Relaxed structures from a DFT study of these cases:
- a single Pt adatom on bare cubic TaN(100), distorted
- a 2-atom Pt cluster on bare cubic TaN(100), distorted
- a 3-atom Pt cluster on bare cubic TaN(100), distorted
- a 4-atom Pt cluster on bare cubic TaN(100), distorted
- a 5-atom Pt cluster on bare cubic TaN(100), distorted
- a 6-atom Pt cluster on bare cubic TaN(100), distorted

They can include metastable forms and reference structures, such as a clean host or a free molecule. Learned potentials proposed many of the starting structures, and made any amorphous part.

A slab (N48Pt5Ta48), relaxed in PBEsol with the first 32 atoms held:
101
Lattice="12.4087 0 0 0 12.4087 0 0 0 23.4" pbc="T T F"
N 0 0 2
N 3.102 0 2
N 6.204 0 2
N 9.307 0 2
Ta 1.551 1.551 2
Ta 4.653 1.551 2
Ta 7.755 1.551 2
Ta 10.858 1.551 2
N 0 3.102 2
N 3.102 3.102 2
N 6.204 3.102 2
N 9.307 3.102 2
Ta 1.551 4.653 2
Ta 4.653 4.653 2
Ta 7.755 4.653 2
Ta 10.858 4.653 2
N 0 6.204 2
N 3.102 6.204 2
N 6.204 6.204 2
N 9.307 6.204 2
Ta 1.551 7.755 2
Ta 4.653 7.755 2
Ta 7.755 7.755 2
Ta 10.858 7.755 2
N 0 9.306 2
N 3.102 9.306 2
N 6.204 9.306 2
N 9.307 9.306 2
Ta 1.551 10.858 2
Ta 4.653 10.858 2
Ta 7.755 10.858 2
Ta 10.858 10.858 2
Ta 0.15 0.004 4.098
N 4.629 1.383 4.105
N 10.847 1.385 4.106
N 1.573 1.714 4.129
N 7.801 1.722 4.111
Ta 3.242 3.112 4.138
N 1.537 4.499 4.115
N 7.776 4.484 4.117
N 4.655 4.825 4.119
N 10.879 4.827 4.116
N 4.639 7.609 4.114
N 1.597 7.936 4.1
N 7.74 7.922 4.106
Ta 9.468 9.299 4.096
Ta 12.238 9.273 4.084
N 1.534 10.684 4.108
N 7.75 10.703 4.137
N 10.867 10.97 4.13
N 4.665 11.057 4.107
Ta 9.169 12.377 4.1
Ta 6.346 0.004 4.225
Ta 6.09 3.098 4.186
Ta 9.487 3.108 4.157
Ta 12.291 3.064 4.231
Ta 0.106 6.239 4.242
Ta 2.958 6.206 4.168
Ta 6.331 6.207 4.208
Ta 9.184 6.218 4.163
N 10.835 7.599 4.178
Ta 3.253 9.341 4.172
Ta 6.084 9.339 4.214
Ta 2.924 12.407 4.176
Ta 7.672 1.515 6.201
Ta 4.712 1.552 6.199
Ta 10.901 4.623 6.208
Ta 1.5 4.703 6.216
Ta 4.724 4.65 6.205
Ta 7.687 4.681 6.208
Ta 1.528 7.678 6.2
Ta 4.715 7.742 6.205
Ta 7.699 7.68 6.201
N 9.328 9.307 6.195
N 12.401 9.324 6.184
Ta 4.7 10.839 6.198
N 12.317 12.31 6.167
N 9.326 12.395 6.197
Ta 10.879 1.56 6.326
Ta 1.565 10.893 6.316
N 3.148 0.009 6.419
N 3.112 3.099 6.383
N 9.291 3.111 6.409
N 3.12 9.279 6.434
Ta 7.724 10.924 6.398
Ta 1.48 1.498 6.484
N 0.024 3.131 6.53
N 3.121 6.183 6.478
N 9.303 6.192 6.451
Ta 10.942 7.744 6.466
N 6.228 9.293 6.538
N 6.16 0.001 6.612
N 6.221 3.107 6.597
N 6.182 6.194 6.645
N 12.399 6.178 6.622
Ta 10.854 10.843 6.901
Pt 10.848 0.387 8.688
Pt 10.933 8.953 8.713
Pt 0.403 10.792 8.681
Pt 8.999 10.929 8.696
Pt 0.969 0.897 8.804

A slab (N48Pt5Ta48), relaxed in PBEsol with the first 32 atoms held:
101
Lattice="12.4087 0 0 0 12.4087 0 0 0 23.4" pbc="T T F"
N 0 0 2
N 3.102 0 2
N 6.204 0 2
N 9.307 0 2
Ta 1.551 1.551 2
Ta 4.653 1.551 2
Ta 7.755 1.551 2
Ta 10.858 1.551 2
N 0 3.102 2
N 3.102 3.102 2
N 6.204 3.102 2
N 9.307 3.102 2
Ta 1.551 4.653 2
Ta 4.653 4.653 2
Ta 7.755 4.653 2
Ta 10.858 4.653 2
N 0 6.204 2
N 3.102 6.204 2
N 6.204 6.204 2
N 9.307 6.204 2
Ta 1.551 7.755 2
Ta 4.653 7.755 2
Ta 7.755 7.755 2
Ta 10.858 7.755 2
N 0 9.306 2
N 3.102 9.306 2
N 6.204 9.306 2
N 9.307 9.306 2
Ta 1.551 10.858 2
Ta 4.653 10.858 2
Ta 7.755 10.858 2
Ta 10.858 10.858 2
N 4.662 1.37 4.12
N 1.613 1.711 4.134
N 7.768 1.706 4.131
Ta 3.318 3.102 4.122
Ta 9.486 3.116 4.058
Ta 12.316 3.109 4.085
N 1.613 4.49 4.137
N 4.643 4.843 4.115
Ta 9.192 6.168 4.139
N 4.646 7.581 4.104
N 10.865 7.598 4.113
N 1.545 7.941 4.104
N 7.787 7.906 4.101
Ta 3.263 9.312 4.127
Ta 9.464 9.327 4.141
N 1.542 10.691 4.122
N 4.66 11.031 4.114
N 10.876 11.03 4.13
Ta 9.166 12.401 4.069
N 10.87 1.443 4.151
Ta 6.125 3.116 4.22
N 7.771 4.499 4.159
N 10.885 4.771 4.163
Ta 0.119 6.17 4.205
Ta 2.925 6.209 4.172
Ta 6.339 6.193 4.224
Ta 6.087 9.313 4.184
Ta 12.27 9.32 4.223
N 7.765 10.694 4.155
Ta 2.939 12.399 4.162
Ta 0.106 0.037 4.256
Ta 6.36 12.402 4.264
N 9.413 0.111 6.1
N 9.384 3.105 6.121
N 12.223 3.146 6.138
Ta 4.761 1.518 6.208
Ta 4.729 4.655 6.208
Ta 1.501 7.738 6.186
Ta 4.728 7.719 6.192
Ta 7.695 7.662 6.196
Ta 10.972 7.774 6.207
Ta 1.465 10.919 6.215
Ta 4.728 10.862 6.206
Ta 7.73 1.47 6.332
Ta 1.522 1.567 6.302
N 3.225 3.083 6.332
Ta 1.471 4.663 6.306
N 9.314 9.211 6.341
Ta 10.859 10.831 6.311
N 3.095 0.005 6.437
Ta 7.679 4.701 6.398
N 3.093 6.199 6.435
N 9.352 6.207 6.356
N 3.125 9.306 6.386
Ta 7.733 10.913 6.382
N 6.223 3.086 6.536
N 12.332 6.131 6.532
N 6.243 9.306 6.52
N 12.375 0.024 6.598
N 0.043 9.315 6.612
Ta 10.899 1.562 6.686
N 6.167 6.206 6.669
N 6.179 12.384 6.661
Ta 10.714 4.568 6.849
Pt 1.475 3.139 8.422
Pt 9.164 11.286 8.467
Pt 9.195 1.444 8.63
Pt 8.895 4.12 8.659
Pt 11.373 3.048 8.803

A slab (N48Pt5Ta48), relaxed in PBEsol with the first 32 atoms held:
101
Lattice="12.4087 0 0 0 12.4087 0 0 0 23.4" pbc="T T F"
N 0 0 2
N 3.102 0 2
N 6.204 0 2
N 9.307 0 2
Ta 1.551 1.551 2
Ta 4.653 1.551 2
Ta 7.755 1.551 2
Ta 10.858 1.551 2
N 0 3.102 2
N 3.102 3.102 2
N 6.204 3.102 2
N 9.307 3.102 2
Ta 1.551 4.653 2
Ta 4.653 4.653 2
Ta 7.755 4.653 2
Ta 10.858 4.653 2
N 0 6.204 2
N 3.102 6.204 2
N 6.204 6.204 2
N 9.307 6.204 2
Ta 1.551 7.755 2
Ta 4.653 7.755 2
Ta 7.755 7.755 2
Ta 10.858 7.755 2
N 0 9.306 2
N 3.102 9.306 2
N 6.204 9.306 2
N 9.307 9.306 2
Ta 1.551 10.858 2
Ta 4.653 10.858 2
Ta 7.755 10.858 2
Ta 10.858 10.858 2
Ta 12.222 9.32 4.045
Ta 6.356 0.001 4.12
N 4.649 1.384 4.114
N 10.849 1.395 4.133
N 1.541 1.717 4.13
N 7.744 1.724 4.113
Ta 6.041 3.104 4.142
Ta 12.247 3.111 4.088
N 1.536 4.491 4.149
N 7.745 4.476 4.092
N 4.672 4.835 4.106
N 10.852 4.817 4.142
Ta 0.166 6.203 4.09
Ta 6.375 6.208 4.138
N 4.665 7.585 4.113
N 1.53 7.912 4.14
N 7.762 7.934 4.092
Ta 6.039 9.306 4.143
N 1.536 10.697 4.141
N 7.742 10.69 4.118
N 4.652 11.018 4.123
Ta 0.137 12.405 4.134
Ta 3.22 3.121 4.206
Ta 9.429 3.111 4.234
Ta 2.98 6.214 4.218
Ta 9.183 6.207 4.17
N 10.849 7.598 4.153
Ta 3.185 9.3 4.24
N 10.843 11.029 4.152
Ta 2.965 12.399 4.23
Ta 9.184 12.401 4.231
Ta 9.441 9.307 4.26
N 0.037 9.252 6.094
Ta 1.638 1.478 6.223
Ta 4.582 1.533 6.202
Ta 7.797 1.547 6.201
Ta 10.732 1.616 6.238
Ta 4.585 4.638 6.197
Ta 7.772 4.621 6.196
N 0.014 6.185 6.175
Ta 4.587 7.763 6.206
Ta 7.77 7.786 6.199
Ta 4.581 10.826 6.217
Ta 7.824 10.87 6.214
N 12.387 0.096 6.328
N 0.008 3.003 6.264
Ta 10.761 4.587 6.317
Ta 1.653 4.711 6.274
Ta 1.606 7.688 6.329
Ta 10.843 10.805 6.348
Ta 1.568 10.897 6.335
N 6.155 3.075 6.424
N 6.208 6.211 6.398
Ta 10.869 7.856 6.374
N 6.163 9.32 6.435
N 6.218 12.395 6.403
N 3.105 3.079 6.544
N 9.173 6.212 6.505
N 9.206 3.091 6.618
N 3.165 6.195 6.633
N 3.073 9.305 6.569
N 9.255 9.319 6.606
N 3.148 12.38 6.632
N 9.318 12.402 6.578
Pt 0.069 3.849 8.205
Pt 10.193 6.221 8.325
Pt 0.027 10.574 8.451
Pt 0.011 8.057 8.574
Pt 12.262 5.807 9.704

A slab (N48Pt5Ta48, net moment 0.4 μB), relaxed in r2SCAN+rVV10 with the first 32 atoms held:
101
Lattice="12.4087 0 0 0 12.4087 0 0 0 23.4" pbc="T T F"
N 0 0 2
N 3.102 0 2
N 6.204 0 2
N 9.307 0 2
Ta 1.551 1.551 2
Ta 4.653 1.551 2
Ta 7.755 1.551 2
Ta 10.858 1.551 2
N 0 3.102 2
N 3.102 3.102 2
N 6.204 3.102 2
N 9.307 3.102 2
Ta 1.551 4.653 2
Ta 4.653 4.653 2
Ta 7.755 4.653 2
Ta 10.858 4.653 2
N 0 6.204 2
N 3.102 6.204 2
N 6.204 6.204 2
N 9.307 6.204 2
Ta 1.551 7.755 2
Ta 4.653 7.755 2
Ta 7.755 7.755 2
Ta 10.858 7.755 2
N 0 9.306 2
N 3.102 9.306 2
N 6.204 9.306 2
N 9.307 9.306 2
Ta 1.551 10.858 2
Ta 4.653 10.858 2
Ta 7.755 10.858 2
Ta 10.858 10.858 2
N 4.633 1.382 4.107
N 10.844 1.357 4.115
N 1.599 1.717 4.14
N 7.802 1.727 4.125
Ta 3.281 3.116 4.137
Ta 9.513 3.105 4.126
N 1.536 4.466 4.113
N 7.825 4.512 4.137
N 4.626 4.843 4.124
Ta 9.214 6.283 4.137
N 4.611 7.602 4.101
N 1.628 7.941 4.117
N 7.7 7.922 4.144
Ta 9.445 9.241 4.116
Ta 12.249 9.222 4.085
N 1.53 10.655 4.129
N 10.872 10.92 4.076
N 4.658 11.079 4.138
Ta 0.176 12.405 4.089
Ta 9.156 12.365 4.091
Ta 6.087 3.123 4.187
N 10.88 4.831 4.172
Ta 2.925 6.196 4.164
Ta 6.304 6.204 4.236
Ta 6.062 9.345 4.239
Ta 3.3 9.35 4.16
N 7.751 10.689 4.157
Ta 2.899 12.39 4.176
Ta 12.298 3.043 4.306
Ta 0.123 6.231 4.288
N 10.859 7.594 4.292
Ta 6.34 12.406 4.285
Ta 7.678 1.444 6.222
Ta 4.74 1.521 6.212
Ta 10.913 4.559 6.249
Ta 1.488 4.732 6.233
Ta 4.761 4.727 6.228
Ta 7.625 4.739 6.24
Ta 7.657 7.64 6.244
Ta 1.477 7.682 6.22
Ta 4.767 7.69 6.224
N 9.348 9.312 6.203
N 12.359 9.331 6.19
Ta 4.75 10.856 6.232
N 12.33 12.291 6.171
N 9.358 12.37 6.188
Ta 10.939 1.562 6.344
N 3.126 3.091 6.332
Ta 1.558 10.906 6.343
N 3.126 0.009 6.399
N 9.302 3.088 6.362
N 9.309 6.184 6.423
N 3.12 9.299 6.378
Ta 1.44 1.532 6.548
N 3.111 6.198 6.478
Ta 7.717 10.947 6.453
N 6.238 3.102 6.563
N 0.057 3.16 6.641
Ta 10.964 7.748 6.615
N 6.252 9.293 6.569
N 6.148 -0.001 6.745
N 12.358 6.159 6.692
N 6.182 6.199 6.904
Ta 10.843 10.852 6.97
Pt 10.879 0.42 8.729
Pt 0.453 10.794 8.712
Pt 8.987 10.979 8.747
Pt 10.948 8.949 8.786
Pt 1.009 0.914 8.861

A slab (N48Pt5Ta48), relaxed in RPBE with the first 32 atoms held:
101
Lattice="12.4087 0 0 0 12.4087 0 0 0 23.4" pbc="T T F"
N 0 0 2
N 3.102 0 2
N 6.204 0 2
N 9.307 0 2
Ta 1.551 1.551 2
Ta 4.653 1.551 2
Ta 7.755 1.551 2
Ta 10.858 1.551 2
N 0 3.102 2
N 3.102 3.102 2
N 6.204 3.102 2
N 9.307 3.102 2
Ta 1.551 4.653 2
Ta 4.653 4.653 2
Ta 7.755 4.653 2
Ta 10.858 4.653 2
N 0 6.204 2
N 3.102 6.204 2
N 6.204 6.204 2
N 9.307 6.204 2
Ta 1.551 7.755 2
Ta 4.653 7.755 2
Ta 7.755 7.755 2
Ta 10.858 7.755 2
N 0 9.306 2
N 3.102 9.306 2
N 6.204 9.306 2
N 9.307 9.306 2
Ta 1.551 10.858 2
Ta 4.653 10.858 2
Ta 7.755 10.858 2
Ta 10.858 10.858 2
Ta 0.135 0.005 4.147
N 4.63 1.389 4.15
N 10.842 1.391 4.147
N 1.607 7.927 4.147
Ta 12.265 9.261 4.129
N 10.872 10.946 4.12
Ta 9.187 12.364 4.143
N 1.577 1.708 4.174
N 7.798 1.702 4.157
Ta 3.238 3.113 4.174
Ta 6.097 3.105 4.233
Ta 9.476 3.111 4.195
N 1.525 4.503 4.179
N 7.787 4.502 4.184
N 4.64 4.806 4.168
N 10.899 4.806 4.178
Ta 2.97 6.204 4.233
Ta 9.224 6.22 4.19
N 4.635 7.621 4.152
N 7.734 7.892 4.182
Ta 3.271 9.341 4.215
Ta 9.437 9.29 4.156
N 1.537 10.683 4.154
N 7.752 10.71 4.202
N 4.661 11.054 4.15
Ta 2.92 12.404 4.237
Ta 0.097 6.246 4.33
Ta 6.293 6.192 4.28
N 10.84 7.623 4.281
Ta 6.089 9.34 4.28
Ta 6.328 12.402 4.327
Ta 12.306 3.045 4.361
Ta 4.718 1.519 6.298
Ta 7.672 1.486 6.301
Ta 10.907 4.599 6.327
Ta 1.499 4.695 6.333
Ta 4.753 4.723 6.327
Ta 7.655 4.727 6.329
Ta 7.658 7.646 6.327
Ta 1.528 7.669 6.298
Ta 4.745 7.674 6.319
N 9.356 9.322 6.295
N 12.362 9.324 6.27
Ta 4.724 10.859 6.305
N 12.311 12.289 6.277
N 9.354 12.368 6.278
N 3.113 3.086 6.438
Ta 1.543 10.891 6.426
N 3.128 0.004 6.521
Ta 10.905 1.547 6.451
N 9.283 3.098 6.48
N 9.316 6.202 6.549
N 3.119 9.281 6.489
N 3.114 6.179 6.634
Ta 7.726 10.949 6.554
Ta 1.464 1.506 6.67
N 0.032 3.142 6.726
N 6.218 3.108 6.691
Ta 10.951 7.728 6.664
N 6.236 9.29 6.656
N 6.154 0.006 6.837
N 12.4 6.165 6.809
N 6.195 6.193 7.025
Ta 10.842 10.832 7.171
Pt 10.864 0.464 8.898
Pt 10.994 8.864 8.937
Pt 0.502 10.777 8.877
Pt 8.918 11.001 8.918
Pt 1.044 0.945 9.034

A slab (N48Pt5Ta48, net moment 0.1 μB), relaxed in r2SCAN+rVV10 with the first 32 atoms held:
101
Lattice="12.4087 0 0 0 12.4087 0 0 0 23.4" pbc="T T F"
N 0 0 2
N 3.102 0 2
N 6.204 0 2
N 9.307 0 2
Ta 1.551 1.551 2
Ta 4.653 1.551 2
Ta 7.755 1.551 2
Ta 10.858 1.551 2
N 0 3.102 2
N 3.102 3.102 2
N 6.204 3.102 2
N 9.307 3.102 2
Ta 1.551 4.653 2
Ta 4.653 4.653 2
Ta 7.755 4.653 2
Ta 10.858 4.653 2
N 0 6.204 2
N 3.102 6.204 2
N 6.204 6.204 2
N 9.307 6.204 2
Ta 1.551 7.755 2
Ta 4.653 7.755 2
Ta 7.755 7.755 2
Ta 10.858 7.755 2
N 0 9.306 2
N 3.102 9.306 2
N 6.204 9.306 2
N 9.307 9.306 2
Ta 1.551 10.858 2
Ta 4.653 10.858 2
Ta 7.755 10.858 2
Ta 10.858 10.858 2
Ta 12.223 9.319 4.045
Ta 0.146 0.003 4.118
Ta 6.398 0.014 4.119
N 4.669 1.376 4.14
N 1.544 1.734 4.132
N 7.742 1.753 4.106
Ta 6.003 3.117 4.144
Ta 12.243 3.13 4.085
N 7.727 4.468 4.111
N 4.688 4.861 4.104
Ta 0.167 6.208 4.088
Ta 6.411 6.223 4.146
N 4.677 7.583 4.135
N 1.542 7.919 4.148
N 7.749 7.965 4.096
Ta 6.005 9.317 4.139
N 7.728 10.685 4.15
N 4.675 11.051 4.116
N 10.856 1.407 4.17
Ta 3.245 3.127 4.207
N 1.545 4.496 4.164
N 10.842 4.832 4.156
Ta 9.157 6.215 4.171
N 10.839 7.607 4.157
N 1.54 10.703 4.159
N 10.849 11.033 4.177
Ta 9.18 0 4.256
Ta 9.427 3.121 4.292
Ta 2.991 6.221 4.271
Ta 3.204 9.312 4.261
Ta 9.431 9.317 4.331
Ta 2.979 12.407 4.267
N 0.051 9.26 6.094
Ta 1.667 1.435 6.231
Ta 4.566 1.485 6.226
Ta 7.825 1.544 6.204
Ta 7.805 4.605 6.219
Ta 4.549 4.661 6.207
N 12.404 6.196 6.175
Ta 4.549 7.728 6.235
Ta 7.815 7.803 6.22
Ta 4.557 10.819 6.224
Ta 7.859 10.878 6.246
N 12.397 0.089 6.305
Ta 10.737 1.658 6.28
N 0.037 3.008 6.261
Ta 10.757 4.586 6.348
Ta 1.651 4.737 6.296
N 6.15 3.081 6.389
N 6.219 6.216 6.378
Ta 1.609 7.659 6.361
Ta 10.857 7.883 6.418
N 6.162 9.311 6.405
Ta 10.84 10.767 6.396
Ta 1.587 10.913 6.368
N 6.234 12.396 6.398
N 3.098 3.072 6.544
N 9.197 6.219 6.499
N 9.36 0.005 6.607
N 3.06 9.296 6.604
N 9.192 3.088 6.718
N 9.232 9.329 6.728
N 3.164 12.363 6.747
N 3.167 6.191 6.763
Pt 0.051 3.875 8.231
Pt 10.175 6.215 8.364
Pt 0.028 10.586 8.495
Pt 0.035 8.063 8.612
Pt 12.247 5.819 9.759

A slab (N48Pt5Ta48, net moment 0.1 μB), relaxed in RPBE with the first 32 atoms held:
101
Lattice="12.4087 0 0 0 12.4087 0 0 0 23.4" pbc="T T F"
N 0 0 2
N 3.102 0 2
N 6.204 0 2
N 9.307 0 2
Ta 1.551 1.551 2
Ta 4.653 1.551 2
Ta 7.755 1.551 2
Ta 10.858 1.551 2
N 0 3.102 2
N 3.102 3.102 2
N 6.204 3.102 2
N 9.307 3.102 2
Ta 1.551 4.653 2
Ta 4.653 4.653 2
Ta 7.755 4.653 2
Ta 10.858 4.653 2
N 0 6.204 2
N 3.102 6.204 2
N 6.204 6.204 2
N 9.307 6.204 2
Ta 1.551 7.755 2
Ta 4.653 7.755 2
Ta 7.755 7.755 2
Ta 10.858 7.755 2
N 0 9.306 2
N 3.102 9.306 2
N 6.204 9.306 2
N 9.307 9.306 2
Ta 1.551 10.858 2
Ta 4.653 10.858 2
Ta 7.755 10.858 2
Ta 10.858 10.858 2
Ta 12.261 3.112 4.123
N 7.745 4.474 4.138
Ta 0.133 6.214 4.138
N 7.757 7.939 4.147
Ta 12.258 9.299 4.095
Ta 6.359 0 4.16
N 4.648 1.385 4.168
N 10.853 1.409 4.194
N 1.54 1.706 4.189
N 7.755 1.719 4.162
Ta 6.04 3.097 4.18
N 1.535 4.51 4.202
N 4.684 4.828 4.157
N 10.849 4.805 4.209
Ta 6.385 6.211 4.188
Ta 9.187 6.211 4.208
N 4.674 7.593 4.165
N 10.84 7.62 4.233
N 1.55 7.892 4.201
Ta 6.044 9.315 4.185
N 1.541 10.707 4.204
N 7.751 10.696 4.175
N 4.655 11.022 4.173
N 10.847 10.994 4.206
Ta 0.123 12.402 4.167
Ta 3.218 3.121 4.261
Ta 9.417 3.114 4.342
Ta 3.005 6.21 4.32
Ta 3.19 9.306 4.315
Ta 2.986 12.398 4.325
Ta 9.198 12.397 4.303
Ta 9.417 9.303 4.409
N 0.044 9.258 6.182
Ta 1.654 1.461 6.334
Ta 4.576 1.497 6.305
Ta 7.816 1.55 6.303
N 0.032 3.028 6.348
Ta 7.806 4.629 6.3
Ta 4.568 4.67 6.3
N 0.001 6.189 6.267
Ta 4.571 7.741 6.317
Ta 7.806 7.789 6.319
Ta 4.572 10.841 6.325
Ta 7.852 10.861 6.336
N 12.387 0.084 6.397
Ta 10.744 1.634 6.358
Ta 1.643 4.71 6.383
N 6.16 3.086 6.48
Ta 10.774 4.59 6.462
N 6.217 6.21 6.483
Ta 1.61 7.679 6.463
N 6.171 9.313 6.514
Ta 10.862 10.792 6.487
Ta 1.579 10.902 6.477
N 6.229 12.396 6.497
Ta 10.866 7.84 6.574
N 9.334 0 6.735
N 3.116 3.076 6.664
N 9.209 6.22 6.686
N 3.08 9.301 6.724
N 9.206 3.088 6.815
N 9.258 9.32 6.833
N 3.162 6.194 6.855
N 3.155 12.38 6.864
Pt 0.082 3.828 8.396
Pt 10.217 6.173 8.573
Pt 0.049 10.593 8.66
Pt 0.036 8.034 8.796
Pt 12.307 5.751 10.02

A slab (N48Pt6Ta48), relaxed in PBEsol with the first 32 atoms held:
102
Lattice="12.4087 0 0 0 12.4087 0 0 0 23.4" pbc="T T F"
N 0 0 2
N 3.102 0 2
N 6.204 0 2
N 9.307 0 2
Ta 1.551 1.551 2
Ta 4.653 1.551 2
Ta 7.755 1.551 2
Ta 10.858 1.551 2
N 0 3.102 2
N 3.102 3.102 2
N 6.204 3.102 2
N 9.307 3.102 2
Ta 1.551 4.653 2
Ta 4.653 4.653 2
Ta 7.755 4.653 2
Ta 10.858 4.653 2
N 0 6.204 2
N 3.102 6.204 2
N 6.204 6.204 2
N 9.307 6.204 2
Ta 1.551 7.755 2
Ta 4.653 7.755 2
Ta 7.755 7.755 2
Ta 10.858 7.755 2
N 0 9.306 2
N 3.102 9.306 2
N 6.204 9.306 2
N 9.307 9.306 2
Ta 1.551 10.858 2
Ta 4.653 10.858 2
Ta 7.755 10.858 2
Ta 10.858 10.858 2
Ta 0.184 -0.001 4.071
Ta 2.94 -0.001 4.076
N 7.759 1.691 4.136
Ta 3.247 3.089 4.113
Ta 9.46 3.078 4.149
Ta 12.269 3.089 4.111
N 1.552 4.499 4.134
N 7.769 4.477 4.113
N 4.638 4.81 4.099
N 10.86 4.808 4.097
N 4.638 7.599 4.099
N 10.86 7.6 4.097
N 1.552 7.909 4.134
N 7.768 7.932 4.113
Ta 3.247 9.319 4.113
Ta 9.46 9.331 4.149
Ta 12.269 9.319 4.111
N 7.759 10.717 4.136
N 4.644 1.393 4.157
N 10.882 1.388 4.159
N 1.558 1.692 4.177
Ta 6.066 3.078 4.161
Ta 2.934 6.204 4.212
Ta 6.313 6.204 4.181
Ta 9.181 6.204 4.188
Ta 6.065 9.331 4.161
N 1.558 10.715 4.177
N 4.644 11.015 4.156
N 10.881 11.02 4.159
Ta 6.285 0 4.279
Ta 9.237 0 4.274
Ta 0.149 6.204 4.253
N 0.124 0 6.143
N 2.994 0 6.146
Ta 7.754 1.481 6.245
N 3.14 3.126 6.217
N 12.383 3.1 6.221
Ta 4.733 4.724 6.193
Ta 7.706 4.727 6.218
Ta 10.866 4.717 6.192
Ta 4.733 7.685 6.193
Ta 7.706 7.681 6.218
Ta 10.866 7.691 6.192
N 3.14 9.283 6.217
N 12.383 9.309 6.22
Ta 7.753 10.927 6.245
Ta 4.653 1.512 6.376
Ta 10.861 1.498 6.381
N 9.31 3.118 6.415
Ta 1.519 4.693 6.394
Ta 1.519 7.715 6.394
N 9.31 9.29 6.415
Ta 4.653 10.896 6.375
Ta 10.861 10.91 6.381
N 6.216 3.099 6.472
N 3.125 6.204 6.514
N 6.215 9.309 6.472
N 6.222 0 6.635
N 9.283 0 6.633
N 9.275 6.204 6.577
N 12.382 6.204 6.62
Ta 1.554 1.586 6.745
Ta 1.554 10.822 6.745
N 6.223 6.204 6.751
Pt 3.244 1.279 8.653
Pt 12.25 1.278 8.65
Pt 1.541 3.33 8.687
Pt 1.54 9.078 8.687
Pt 3.244 11.13 8.653
Pt 12.25 11.13 8.65

A slab (N48Pt6Ta48), relaxed in PBEsol with the first 32 atoms held:
102
Lattice="12.4087 0 0 0 12.4087 0 0 0 23.4" pbc="T T F"
N 0 0 2
N 3.102 0 2
N 6.204 0 2
N 9.307 0 2
Ta 1.551 1.551 2
Ta 4.653 1.551 2
Ta 7.755 1.551 2
Ta 10.858 1.551 2
N 0 3.102 2
N 3.102 3.102 2
N 6.204 3.102 2
N 9.307 3.102 2
Ta 1.551 4.653 2
Ta 4.653 4.653 2
Ta 7.755 4.653 2
Ta 10.858 4.653 2
N 0 6.204 2
N 3.102 6.204 2
N 6.204 6.204 2
N 9.307 6.204 2
Ta 1.551 7.755 2
Ta 4.653 7.755 2
Ta 7.755 7.755 2
Ta 10.858 7.755 2
N 0 9.306 2
N 3.102 9.306 2
N 6.204 9.306 2
N 9.307 9.306 2
Ta 1.551 10.858 2
Ta 4.653 10.858 2
Ta 7.755 10.858 2
Ta 10.858 10.858 2
Ta 9.138 0.029 4.079
Ta 6.353 0.076 4.057
N 4.61 1.405 4.128
N 10.859 1.396 4.142
N 1.573 1.712 4.12
Ta 6.058 3.088 4.149
N 1.539 4.49 4.122
N 7.751 4.5 4.105
N 4.701 4.828 4.094
N 10.853 4.816 4.103
N 4.675 7.602 4.096
N 10.862 7.593 4.1
N 1.551 7.922 4.098
N 7.756 7.936 4.127
Ta 6.051 9.328 4.104
Ta 9.477 9.309 4.086
Ta 12.25 9.309 4.137
N 1.544 10.695 4.106
N 4.667 11.033 4.137
Ta 3.255 3.115 4.175
Ta 9.422 3.084 4.212
Ta 12.278 3.103 4.154
Ta 0.126 6.212 4.153
Ta 2.998 6.197 4.176
Ta 6.384 6.23 4.182
Ta 9.177 6.247 4.236
Ta 3.245 9.334 4.166
N 7.738 10.763 4.16
N 10.843 11.021 4.2
Ta 0.106 12.404 4.218
N 7.761 1.717 4.292
Ta 3 12.4 4.251
N 9.204 9.418 6.124
N 6.248 12.364 6.115
N 9.339 0.064 6.189
Ta 1.535 1.522 6.218
Ta 10.881 1.619 6.245
Ta 10.822 4.636 6.202
Ta 1.617 4.72 6.218
Ta 4.572 4.723 6.194
Ta 7.815 4.722 6.208
Ta 1.639 7.681 6.193
Ta 4.559 7.69 6.19
N 6.111 9.228 6.22
Ta 1.555 10.924 6.208
N 6.211 3.227 6.35
N 0.104 9.304 6.328
Ta 4.712 1.538 6.371
N 12.405 6.235 6.434
Ta 7.777 7.75 6.405
Ta 10.798 7.887 6.385
Ta 4.603 10.872 6.415
Ta 7.704 1.611 6.549
N 3.102 3.1 6.489
N 0.044 3.163 6.484
N 6.21 6.215 6.47
N 3.085 9.315 6.491
Ta 10.885 10.834 6.466
N 3.098 0.041 6.576
N 12.395 0.011 6.553
N 9.281 3.108 6.559
N 9.364 6.231 6.566
Ta 7.581 10.746 6.57
N 3.096 6.191 6.752
Pt 9.104 12.223 8.2
Pt 6.11 1.222 8.56
Pt 7.921 9.201 8.632
Pt 10.501 9.281 8.553
Pt 6.048 11.041 8.637
Pt 8.16 11.322 10.26
